Relaxed surfaces of CoFe3Zr2 (R-3m)

Miller indices refer to the conventional cell with roughly a = 5.0 Å, c = 12.2 Å. A slab's termination, or an adsorbate's site, needn't be the most stable one. Unless it was free, the lattice is the bulk crystal's, which may come from another functional.

A (10-11) slab (3 Co, 9 Fe and 6 Zr atoms, net moment 21.9 μB), relaxed in r2SCAN with the first 6 atoms held:
18
Lattice="5.0197 0 0 -2.5099 4.3149 0 0 0 25.7499" pbc="T T F"
Co 0 0 11.595
Fe -1.255 2.157 11.595
Fe 1.255 2.157 11.595
Zr 2.51 0.012 13.129
Fe 2.51 2.887 13.642
Zr 0 1.448 14.155
Fe 1.267 0.696 7.588
Fe 3.753 0.696 7.588
Co 0 2.865 7.666
Zr 2.51 2.862 8.889
Fe 0 1.413 9.566
Zr 0 4.293 10.071
Co 2.51 1.466 15.689
Fe -1.264 3.617 15.688
Fe 1.264 3.617 15.688
Zr 0 1.482 17.191
Fe 2.51 0.059 17.688
Zr 2.51 2.918 18.181

A (10-11) slab (6 Co, 18 Fe and 12 Zr atoms, net moment 42.9 μB), relaxed in r2SCAN with the first 16 atoms held:
36
Lattice="4.9918 0 0 0.0561 8.6781 0 0 0 27.2842" pbc="T T F"
Zr 1.272 2.164 11.595
Zr 3.796 6.503 11.595
Fe 3.758 0.718 12.108
Fe 1.29 5.057 12.108
Zr 3.776 3.611 12.621
Zr 1.308 7.95 12.621
Fe 0.028 1.435 14.155
Co 2.524 1.435 14.155
Fe 1.29 3.605 14.155
Co 0.056 5.775 14.155
Fe 2.552 5.775 14.155
Fe 3.814 7.944 14.155
Zr 3.796 3.599 15.689
Zr 1.328 7.938 15.689
Fe 1.29 2.153 16.203
Fe 3.814 6.492 16.203
Zr 1.285 5.086 7.66
Fe 3.741 3.763 8.122
Fe 1.282 7.849 8.131
Zr 1.224 2.068 8.52
Zr 3.786 6.701 8.557
Fe 3.757 2.162 10.032
Fe 2.503 0.026 10.072
Co 4.987 0.016 10.079
Fe 0.038 4.338 10.064
Co 2.518 4.348 10.077
Fe 1.295 6.51 10.104
Zr 1.307 5.044 16.645
Zr 3.774 0.716 16.98
Co 2.483 7.148 18.135
Fe 1.28 0.712 18.244
Co 0.103 2.97 18.161
Fe 2.581 2.956 18.204
Fe 3.814 5.034 18.248
Fe 0.07 7.159 18.217
Zr 1.346 5.029 19.6

A (0001) slab (3 Co, 9 Fe and 6 Zr atoms, net moment 21.8 μB), relaxed in r2SCAN with the first 6 atoms held:
18
Lattice="5.0197 0 0 -2.5099 4.3472 0 0 0 25.665" pbc="T T F"
Fe 1.255 0.725 11.564
Fe 3.765 0.725 11.564
Fe 2.51 2.898 11.564
Zr 0 2.898 13.092
Co 0 0 13.596
Zr 2.51 1.449 14.101
Fe -1.249 2.177 7.607
Fe 1.249 2.177 7.607
Fe 0 4.341 7.607
Zr 0 0 8.891
Co 2.51 1.449 9.544
Zr 0 2.898 10.053
Fe 0 1.441 15.621
Fe -1.262 3.626 15.621
Fe 1.262 3.626 15.621
Zr 2.51 1.449 17.112
Co 0 2.898 17.575
Zr 0 0 18.059

A (11-20) slab (5 Co, 15 Fe and 10 Zr atoms, net moment 35.7 μB), relaxed in r2SCAN with the first 12 atoms held:
30
Lattice="4.9918 0 0 -0.0561 7.079 0 0 0 26.2944" pbc="T T F"
Zr 3.74 0.887 11.265
Fe -0.028 3.539 11.265
Co 2.468 3.539 11.265
Zr 1.196 6.192 11.265
Fe 1.234 1.77 12.52
Fe 3.702 5.309 12.52
Co 0 0 13.775
Fe 2.496 0 13.775
Zr 3.72 2.652 13.775
Zr 1.216 4.427 13.775
Fe 1.234 1.77 15.03
Fe 3.702 5.309 15.03
Fe 1.154 1.713 7.615
Fe 3.782 5.366 7.615
Zr 3.719 2.58 8.698
Zr 1.217 4.499 8.698
Co 0 0 8.8
Fe 2.496 0 8.806
Fe 1.245 1.796 10.008
Fe 3.691 5.283 10.008
Zr 3.738 0.907 16.283
Fe -0.028 3.539 16.32
Co 2.468 3.539 16.301
Zr 1.198 6.172 16.283
Fe 1.241 1.839 17.593
Fe 3.694 5.24 17.593
Co 0 0 18.501
Fe 2.496 0 18.608
Zr 3.737 2.598 18.822
Zr 1.199 4.481 18.822

A (02-21) slab (10 Co, 30 Fe and 20 Zr atoms, net moment 71.6 μB), relaxed in r2SCAN:
60
Lattice="5.0197 0 0 0 16.5135 0 0 0 25.6993" pbc="T T F"
Co 0 0.047 7.847
Zr 0 4.435 8.31
Zr 2.51 12.754 8.297
Fe 0 14.275 8.608
Fe 1.243 1.92 8.693
Fe 3.777 1.92 8.693
Fe 2.51 5.955 8.666
Fe 1.257 10.196 8.711
Fe 3.762 10.196 8.711
Zr 0 7.529 8.791
Zr 2.51 15.817 8.764
Co 2.51 3.741 9.631
Co 0 12.06 9.614
Zr 2.51 8.24 10.421
Zr 0 16.502 10.445
Fe 1.24 5.626 10.688
Fe 3.779 5.626 10.688
Fe 0 9.743 10.715
Fe 1.267 13.893 10.696
Fe 3.753 13.893 10.696
Fe 2.51 1.491 10.761
Zr 0 3.014 11.021
Zr 2.51 11.276 10.987
Co 0 7.486 11.749
Co 2.51 15.745 11.757
Zr 2.51 3.747 12.609
Zr 0 11.999 12.587
Fe 0 5.239 12.85
Fe 1.254 9.367 12.828
Fe 3.766 9.367 12.828
Fe 2.51 13.496 12.85
Fe 1.254 1.111 12.872
Fe 3.766 1.111 12.872
Zr 2.51 6.731 13.09
Zr 0 14.992 13.113
Co 2.51 11.246 13.942
Co 0 2.991 13.95
Zr 0 7.463 14.678
Zr 2.51 15.715 14.712
Fe 2.51 8.987 14.938
Fe 0 0.734 14.984
Fe 1.24 4.852 15.011
Fe 3.779 4.852 15.011
Fe 1.267 13.098 15.003
Fe 3.753 13.098 15.003
Zr 2.51 2.237 15.278
Zr 0 10.489 15.254
Co 2.51 6.737 16.068
Co 0 14.931 16.085
Zr 0 2.949 16.908
Zr 2.51 11.175 16.935
Fe 1.257 0.282 16.988
Fe 3.762 0.282 16.988
Fe 2.51 4.522 17.033
Fe 1.243 8.558 17.007
Fe 3.777 8.558 17.007
Fe 0 12.716 17.091
Zr 0 6.043 17.39
Zr 2.51 14.237 17.402
Co 0 10.431 17.853

A (01-12) slab (6 Co, 18 Fe and 12 Zr atoms, net moment 42.2 μB), relaxed in r2SCAN with the first 14 atoms held:
36
Lattice="7.0792 0 0 -0.0395 7.0791 0 0 0 25.6185" pbc="T T F"
Zr 6.143 2.618 11.039
Zr 2.583 6.157 11.039
Fe 1.72 1.73 11.927
Co 3.48 3.5 11.927
Fe 5.24 5.27 11.927
Co 7 7.039 11.927
Zr 4.377 0.842 12.814
Zr 0.818 4.382 12.814
Fe 7.02 1.72 13.696
Fe 5.24 3.49 13.696
Fe 3.461 5.26 13.696
Fe 1.681 7.029 13.696
Zr 2.583 2.598 14.579
Zr 6.103 6.137 14.579
Zr 2.557 2.569 7.718
Fe 5.193 1.808 8.452
Fe 1.781 5.205 8.453
Co 3.314 0.042 8.6
Co 0.024 3.314 8.601
Zr 4.54 4.565 9.149
Zr 0.653 0.659 9.176
Fe 3.49 1.761 10.175
Fe 1.742 3.5 10.175
Fe 7.019 5.269 10.202
Fe 5.225 7.045 10.202
Fe 1.674 5.245 15.428
Co 3.446 7.02 15.439
Fe 5.267 1.736 15.456
Co 6.994 3.475 15.45
Zr 1.001 0.651 16.426
Zr 4.166 4.541 16.425
Fe 5.368 0.032 17.111
Fe 3.563 1.827 17.112
Fe 1.611 3.361 17.118
Fe 6.874 5.168 17.119
Zr 6.113 2.584 17.927

A (11-23) slab (10 Co, 30 Fe and 20 Zr atoms, net moment 71.9 μB), relaxed in r2SCAN:
60
Lattice="4.9918 0 0 0.0561 16.64 0 0 0 25.6774" pbc="T T F"
Fe 1.331 14.627 7.682
Zr 3.788 1.89 8.268
Zr 1.325 10.372 8.297
Fe 1.28 0.295 8.601
Fe 2.479 4.439 8.661
Co 4.952 4.511 8.742
Fe 3.792 8.751 8.666
Fe 4.977 12.849 8.692
Zr 1.217 7.213 8.785
Co 2.455 12.87 8.752
Zr 3.799 15.426 8.79
Fe 1.25 2.564 9.603
Fe 3.757 10.993 9.654
Zr 3.706 6.451 10.384
Zr 1.277 14.755 10.498
Co 2.493 0.728 10.691
Fe 4.954 0.745 10.674
Fe 1.228 4.913 10.672
Fe 2.472 9.103 10.671
Co 5.001 9.102 10.685
Fe 3.768 13.238 10.806
Zr 3.724 3.385 10.941
Zr 1.243 11.719 11.043
Fe 1.225 7.206 11.704
Fe 3.762 15.517 11.78
Zr 1.218 2.639 12.545
Zr 3.736 10.967 12.622
Fe 3.702 1.148 12.839
Co 2.467 5.307 12.777
Fe 4.96 5.309 12.781
Fe 1.234 9.468 12.839
Fe 2.5 13.628 12.897
Co 4.992 13.63 12.9
Zr 3.724 7.97 13.056
Zr 1.25 16.297 13.132
Fe 3.698 3.42 13.897
Fe 1.243 11.731 13.973
Zr 1.225 7.218 14.634
Zr 3.735 15.552 14.737
Fe 3.692 5.699 14.871
Fe 2.449 1.552 15.003
Co 4.91 1.569 14.986
Co 2.459 9.835 14.992
Fe 4.987 9.834 15.007
Fe 1.24 14.024 15.006
Zr 1.19 4.182 15.18
Zr 3.754 12.486 15.293
Fe 3.703 7.944 16.023
Fe 1.218 16.373 16.074
Zr 3.66 3.511 16.887
Co 5.005 6.067 16.926
Zr 1.251 11.724 16.893
Co 2.507 14.426 16.935
Fe 2.482 6.088 16.986
Fe 3.668 10.186 17.012
Fe 4.981 14.498 17.017
Fe 1.131 2.002 17.076
Zr 3.615 0.407 17.41
Zr 1.143 8.565 17.38
Fe 1.137 4.31 17.996

A (01-15) slab (10 Co, 30 Fe and 20 Zr atoms, net moment 72.9 μB), relaxed in r2SCAN:
60
Lattice="5.0197 0 0 0 16.6149 0 0 0 25.634" pbc="T T F"
Fe 2.51 2.974 7.689
Zr 0 6.683 8.287
Zr 2.51 15.179 8.304
Co 2.51 5.164 8.635
Fe 1.292 1.082 8.714
Fe 3.728 1.082 8.714
Fe 1.257 9.327 8.656
Fe 3.763 9.327 8.656
Co 0 13.572 8.719
Zr 0 3.621 8.806
Zr 2.51 12.04 8.791
Fe 2.51 7.412 9.567
Fe 0 15.85 9.664
Zr 0 11.275 10.363
Zr 2.51 2.937 10.5
Co 2.51 9.729 10.649
Fe 1.239 5.566 10.682
Fe 3.781 5.566 10.682
Fe 1.266 13.917 10.658
Fe 3.754 13.917 10.658
Co 0 1.44 10.793
Zr 0 8.211 10.929
Zr 2.51 16.517 11.044
Fe 2.51 12.018 11.684
Fe 0 3.695 11.769
Zr 2.51 7.457 12.51
Zr 0 15.774 12.607
Fe 1.256 10.12 12.745
Fe 3.763 10.12 12.745
Co 0 5.965 12.817
Co 2.51 14.273 12.817
Fe 1.256 1.81 12.889
Fe 3.763 1.81 12.889
Zr 0 12.771 13.027
Zr 2.51 4.473 13.124
Fe 0 8.235 13.865
Fe 2.51 16.528 13.95
Zr 2.51 12.028 14.59
Zr 0 3.719 14.705
Co 0 10.49 14.841
Co 2.51 2.202 14.985
Fe 1.239 6.364 14.952
Fe 3.781 6.364 14.952
Fe 1.266 14.628 14.976
Fe 3.754 14.628 14.976
Zr 2.51 8.993 15.134
Zr 0 0.655 15.271
Fe 0 12.695 15.97
Fe 2.51 4.518 16.067
Zr 0 8.31 16.828
Zr 2.51 16.505 16.843
Fe 1.292 10.848 16.92
Fe 3.728 10.848 16.92
Co 0 14.973 16.915
Fe 1.257 2.603 16.978
Fe 3.763 2.603 16.978
Co 2.51 6.767 16.999
Zr 0 5.247 17.347
Zr 2.51 13.367 17.33
Fe 2.51 8.957 17.945

A (10-14) slab (5 Co, 15 Fe and 10 Zr atoms, net moment 35.2 μB), relaxed in r2SCAN with the first 12 atoms held:
30
Lattice="5.0197 0 0 0 7.0792 0 0 0 26.2341" pbc="T T F"
Fe 1.255 1.76 11.244
Fe 3.765 1.76 11.244
Zr 0 4.417 11.241
Zr 2.51 6.182 11.247
Co 0 0 12.492
Fe 2.51 3.54 12.492
Zr 2.51 0.897 13.736
Zr 0 2.662 13.743
Fe 1.255 5.319 13.74
Fe 3.765 5.319 13.74
Fe 0 0.02 14.987
Co 2.51 3.559 14.987
Fe 2.51 3.469 7.678
Co 0 7.027 7.733
Zr 2.51 0.778 8.664
Zr 0 2.686 8.696
Fe 1.263 5.263 8.777
Fe 3.757 5.263 8.777
Co 2.51 3.503 10.012
Fe 0 7.07 9.995
Zr 0 4.449 16.222
Zr 2.51 6.217 16.218
Fe 1.254 1.802 16.255
Fe 3.766 1.802 16.255
Co 0 0.09 17.549
Fe 2.51 3.53 17.552
Fe 1.251 5.371 18.555
Fe 3.768 5.371 18.555
Zr 2.51 0.871 18.698
Zr 0 2.766 18.733

A (10-17) slab (14 Co, 42 Fe and 28 Zr atoms, net moment 98.2 μB), relaxed in r2SCAN:
84
Lattice="5.0197 0 0 0 21.8548 0 0 0 26.3181" pbc="T T F"
Fe 2.51 2.347 7.687
Zr 0 17.92 7.818
Zr 2.51 6.975 7.85
Fe 1.263 4.387 8.41
Fe 3.757 4.387 8.41
Fe 1.248 15.311 8.442
Fe 3.772 15.311 8.442
Co 2.51 9.739 8.526
Co 0 20.662 8.53
Zr 0 1.751 8.855
Zr 2.51 12.65 8.907
Fe 0 6.334 9.136
Fe 2.51 17.296 9.1
Zr 0 10.691 9.209
Zr 2.51 21.691 9.158
Co 0 13.709 9.818
Co 2.51 2.866 9.936
Fe 1.263 19.239 9.949
Fe 3.757 19.239 9.949
Fe 1.25 8.3 9.976
Fe 3.77 8.3 9.976
Zr 2.51 5.761 10.608
Zr 0 16.668 10.552
Fe 0 21.288 10.743
Fe 2.51 10.343 10.764
Zr 2.51 14.931 10.899
Zr 0 4.015 10.954
Fe 1.256 1.432 11.511
Fe 3.764 1.432 11.511
Fe 1.251 12.348 11.478
Fe 3.769 12.348 11.478
Co 0 6.905 11.603
Co 2.51 17.836 11.56
Zr 0 9.79 12.149
Zr 2.51 20.73 12.12
Fe 0 14.342 12.34
Fe 2.51 3.429 12.367
Zr 2.51 8.075 12.605
Zr 0 18.997 12.561
Fe 1.256 16.385 13.128
Fe 3.763 16.385 13.128
Co 0 0 13.159
Fe 1.256 5.47 13.19
Fe 3.763 5.47 13.19
Co 2.51 10.927 13.159
Zr 2.51 13.78 13.713
Zr 0 2.858 13.757
Fe 0 7.513 13.978
Fe 2.51 18.426 13.951
Zr 2.51 1.125 14.198
Zr 0 12.065 14.169
Co 0 14.95 14.716
Co 2.51 4.018 14.759
Fe 1.251 9.507 14.84
Fe 3.769 9.507 14.84
Fe 1.256 20.423 14.808
Fe 3.764 20.423 14.808
Zr 2.51 6.924 15.419
Zr 0 17.84 15.365
Fe 0 0.567 15.576
Fe 2.51 11.512 15.554
Zr 2.51 16.093 15.71
Zr 0 5.187 15.766
Fe 1.25 13.555 16.343
Fe 3.77 13.555 16.343
Fe 1.263 2.616 16.369
Fe 3.757 2.616 16.369
Co 2.51 18.988 16.382
Co 0 8.146 16.5
Zr 0 11.164 17.109
Zr 2.51 0.164 17.16
Fe 2.51 4.559 17.218
Fe 0 15.521 17.183
Zr 2.51 9.205 17.412
Zr 0 20.104 17.463
Co 0 1.193 17.788
Co 2.51 12.116 17.792
Fe 1.248 6.544 17.876
Fe 3.772 6.544 17.876
Fe 1.263 17.468 17.908
Fe 3.757 17.468 17.908
Zr 0 3.935 18.5
Zr 2.51 14.88 18.468
Fe 2.51 19.508 18.631

A (21-31) slab (14 Co, 42 Fe and 28 Zr atoms, net moment 99.4 μB), relaxed in r2SCAN:
84
Lattice="4.9918 0 0 -0.1682 21.8221 0 0 0 26.3986" pbc="T T F"
Fe 3.782 5.071 7.656
Zr 1.08 20.478 7.828
Zr 3.779 9.4 7.87
Fe 1.211 1.478 8.413
Fe 2.393 6.979 8.428
Fe 3.65 12.309 8.412
Co -0.054 7.003 8.47
Fe -0.129 17.913 8.45
Co 2.399 17.914 8.573
Zr 1.214 4.396 8.861
Zr 3.614 15.178 8.871
Fe 3.611 19.899 9.114
Zr 3.72 2.518 9.221
Fe 1.225 8.934 9.198
Zr 1.147 13.304 9.242
Co 0.002 0.03 9.938
Fe 2.521 0.024 9.93
Fe 1.114 16.27 9.86
Fe 3.673 5.454 9.976
Fe -0.065 10.89 9.974
Co 2.418 10.896 9.977
Zr 1.117 19.258 10.569
Fe 1.245 2.047 10.732
Zr 3.678 8.347 10.659
Fe 3.651 12.915 10.757
Zr 3.615 17.476 10.912
Zr 1.181 6.605 11.013
Fe 4.96 4.024 11.548
Co -0.114 14.907 11.517
Fe 2.376 14.91 11.496
Co 2.461 4.017 11.555
Fe 1.177 9.488 11.648
Fe 3.598 20.416 11.572
Zr 3.743 1.483 12.132
Zr 1.156 12.376 12.17
Fe 3.697 6.013 12.414
Fe 1.129 16.912 12.356
Zr 3.663 10.672 12.642
Zr 1.09 21.58 12.576
Fe -0.14 18.949 13.147
Co 2.364 18.948 13.146
Fe 1.234 2.588 13.199
Fe 3.646 13.499 13.199
Fe 2.439 8.05 13.251
Co 4.927 8.051 13.253
Zr 1.209 5.418 13.823
Zr 3.628 16.327 13.757
Fe 1.171 10.087 14.043
Fe 3.594 20.986 13.984
Zr 1.143 14.623 14.228
Zr 3.717 3.693 14.266
Co 0.007 1.159 14.843
Fe 3.693 6.583 14.827
Fe 1.122 17.51 14.75
Fe 2.5 1.153 14.851
Fe -0.076 12.089 14.903
Co 2.414 12.091 14.881
Zr 1.118 20.394 15.385
Zr 3.677 9.523 15.487
Fe 3.64 14.084 15.642
Fe 1.223 3.13 15.666
Zr 3.614 18.652 15.74
Zr 1.182 7.741 15.829
Co -0.118 16.103 16.422
Fe 2.365 16.109 16.424
Fe 3.619 21.544 16.423
Co 2.466 5.146 16.46
Fe 4.939 5.152 16.468
Fe 1.186 10.729 16.539
Zr 3.74 2.658 17.177
Zr 1.152 13.695 17.156
Fe 1.075 18.065 17.201
Fe 3.68 7.099 17.285
Zr 1.253 0.78 17.538
Zr 3.677 11.82 17.528
Co 4.893 9.085 17.826
Fe 2.429 9.086 17.948
Co 2.354 19.996 17.929
Fe 1.257 3.699 17.986
Fe 3.642 14.689 17.986
Fe -0.093 20.02 17.97
Zr 3.513 17.599 18.528
Zr 1.22 6.521 18.571
Fe 3.677 0.106 18.743

A (20-25) slab (14 Co, 42 Fe and 28 Zr atoms, net moment 99.4 μB), relaxed in r2SCAN:
84
Lattice="5.0197 0 0 0 21.7779 0 0 0 26.3581" pbc="T T F"
Co 0 21.602 7.741
Zr 2.51 6.135 7.881
Zr 0 17.072 7.901
Fe 2.51 3.303 8.441
Fe 0 14.233 8.419
Fe 1.259 19.641 8.429
Fe 3.761 19.641 8.429
Fe 1.242 8.758 8.469
Fe 3.778 8.758 8.469
Zr 2.51 0.49 8.834
Zr 0 11.454 8.85
Co 0 6.816 9.146
Zr 0 2.381 9.189
Zr 2.51 13.337 9.221
Co 2.51 17.737 9.17
Fe 2.51 10.408 9.846
Fe 1.246 4.872 9.934
Fe 3.774 4.872 9.934
Fe 1.266 15.781 9.967
Fe 3.754 15.781 9.967
Fe 0 21.219 9.955
Zr 2.51 7.47 10.576
Zr 0 18.337 10.627
Co 2.51 2.863 10.728
Co 0 13.785 10.744
Zr 0 9.227 10.927
Zr 2.51 20.077 10.986
Fe 1.257 0.901 11.539
Fe 3.762 0.901 11.539
Fe 1.253 11.802 11.494
Fe 3.767 11.802 11.494
Fe 0 6.312 11.587
Fe 2.51 17.198 11.634
Zr 0 3.436 12.109
Zr 2.51 14.341 12.145
Co 2.51 9.817 12.352
Co 0 20.698 12.387
Zr 2.51 5.156 12.568
Zr 0 16.045 12.614
Fe 1.252 7.788 13.148
Fe 3.767 7.788 13.148
Fe 2.51 2.34 13.179
Fe 0 13.229 13.179
Fe 1.252 18.669 13.211
Fe 3.767 18.669 13.211
Zr 0 10.412 13.744
Zr 2.51 21.302 13.79
Co 0 5.76 13.971
Co 2.51 16.641 14.007
Zr 0 1.243 14.249
Zr 2.51 12.116 14.213
Fe 2.51 9.259 14.724
Fe 1.257 3.779 14.82
Fe 3.762 3.779 14.82
Fe 0 20.146 14.771
Fe 1.253 14.656 14.864
Fe 3.767 14.656 14.864
Zr 2.51 6.38 15.372
Zr 0 17.23 15.431
Co 2.51 1.817 15.63
Co 0 12.673 15.614
Zr 0 8.12 15.731
Zr 2.51 18.988 15.782
Fe 0 5.238 16.404
Fe 1.266 10.676 16.391
Fe 3.754 10.676 16.391
Fe 1.246 21.586 16.424
Fe 3.774 21.586 16.424
Fe 2.51 16.05 16.512
Zr 2.51 13.12 17.137
Zr 0 2.298 17.169
Co 2.51 8.72 17.188
Co 0 19.642 17.212
Zr 2.51 4.189 17.524
Zr 0 15.003 17.508
Fe 2.51 1.377 17.917
Fe 1.259 6.816 17.929
Fe 3.761 6.816 17.929
Fe 0 12.224 17.939
Fe 1.242 17.7 17.889
Fe 3.778 17.7 17.889
Zr 0 9.386 18.457
Zr 2.51 20.322 18.477
Co 0 4.855 18.617

A (12-32) slab (14 Co, 42 Fe and 28 Zr atoms, net moment 100.1 μB), relaxed in r2SCAN:
84
Lattice="8.6298 0 0 -2.9198 12.956 0 0 0 26.1053" pbc="T T F"
Fe 1.968 1.001 7.623
Fe 6.614 0.957 7.652
Zr -0.062 2.952 7.959
Zr 2.881 9.49 8.036
Fe 5.781 3.161 8.407
Co 8.605 0.069 8.455
Fe 0.057 9.72 8.475
Co 2.843 6.526 8.649
Zr 5.812 10.247 8.613
Zr 2.928 3.538 8.687
Fe 0.721 5.46 9.146
Fe 3.6 11.928 9.121
Fe 5.037 5.483 9.173
Fe -0.786 11.992 9.15
Zr 4.319 0.773 9.331
Zr -1.468 7.413 9.381
Fe 4.339 7.835 9.822
Fe 1.452 1.331 9.921
Co 7.186 4.541 9.852
Co 1.428 11.013 9.906
Zr 7.166 1.604 10.334
Zr 1.396 8.085 10.27
Fe 4.994 3.525 10.651
Fe 0.7 3.566 10.68
Fe -0.768 10.044 10.671
Fe 3.592 10.037 10.68
Zr 2.853 5.503 11.067
Zr 5.712 11.975 11.126
Co 2.862 2.587 11.448
Co 5.733 9.064 11.441
Fe -0.041 5.833 11.47
Fe 2.834 12.294 11.491
Zr 5.729 6.178 11.826
Zr -0.028 12.644 11.858
Fe 4.998 1.602 12.241
Fe -0.778 8.094 12.243
Fe 0.704 1.631 12.268
Fe 3.561 8.099 12.267
Zr 7.151 3.587 12.656
Zr 1.387 10.025 12.651
Fe 4.282 3.874 13.048
Co 7.17 0.643 13.053
Co 1.395 7.121 13.053
Fe -1.492 10.368 13.057
Zr 4.269 10.656 13.449
Zr 1.403 4.218 13.455
Fe -0.771 6.143 13.838
Fe 2.087 12.612 13.837
Fe 3.568 6.149 13.863
Fe -2.208 12.641 13.864
Zr 2.818 1.599 14.247
Zr 5.691 8.065 14.28
Fe -0.044 1.949 14.614
Fe 2.831 8.41 14.636
Co 5.687 5.179 14.664
Co -0.071 11.656 14.657
Zr 5.708 2.268 14.979
Zr -0.063 8.739 15.039
Fe -0.802 4.206 15.426
Fe 3.558 4.199 15.434
Fe 2.09 10.677 15.425
Fe -2.204 10.718 15.455
Zr 1.394 6.158 15.835
Zr 4.254 12.639 15.771
Co 1.362 3.23 16.199
Fe 1.338 12.911 16.184
Fe 7.081 6.408 16.283
Co 4.234 9.702 16.254
Zr 4.258 6.83 16.725
Zr 1.391 0.514 16.774
Fe 6.382 8.759 16.932
Fe 3.576 2.251 16.955
Fe 7.82 2.314 16.984
Fe 2.069 8.783 16.96
Zr -0.138 10.705 17.418
Zr 5.608 3.996 17.492
Co -0.053 7.717 17.457
Fe 2.733 4.523 17.63
Co 5.734 1.218 17.65
Fe 5.639 11.082 17.699
Zr -0.091 4.752 18.07
Zr 2.852 11.291 18.146
Fe 3.742 0.286 18.482
Fe 7.726 0.33 18.453
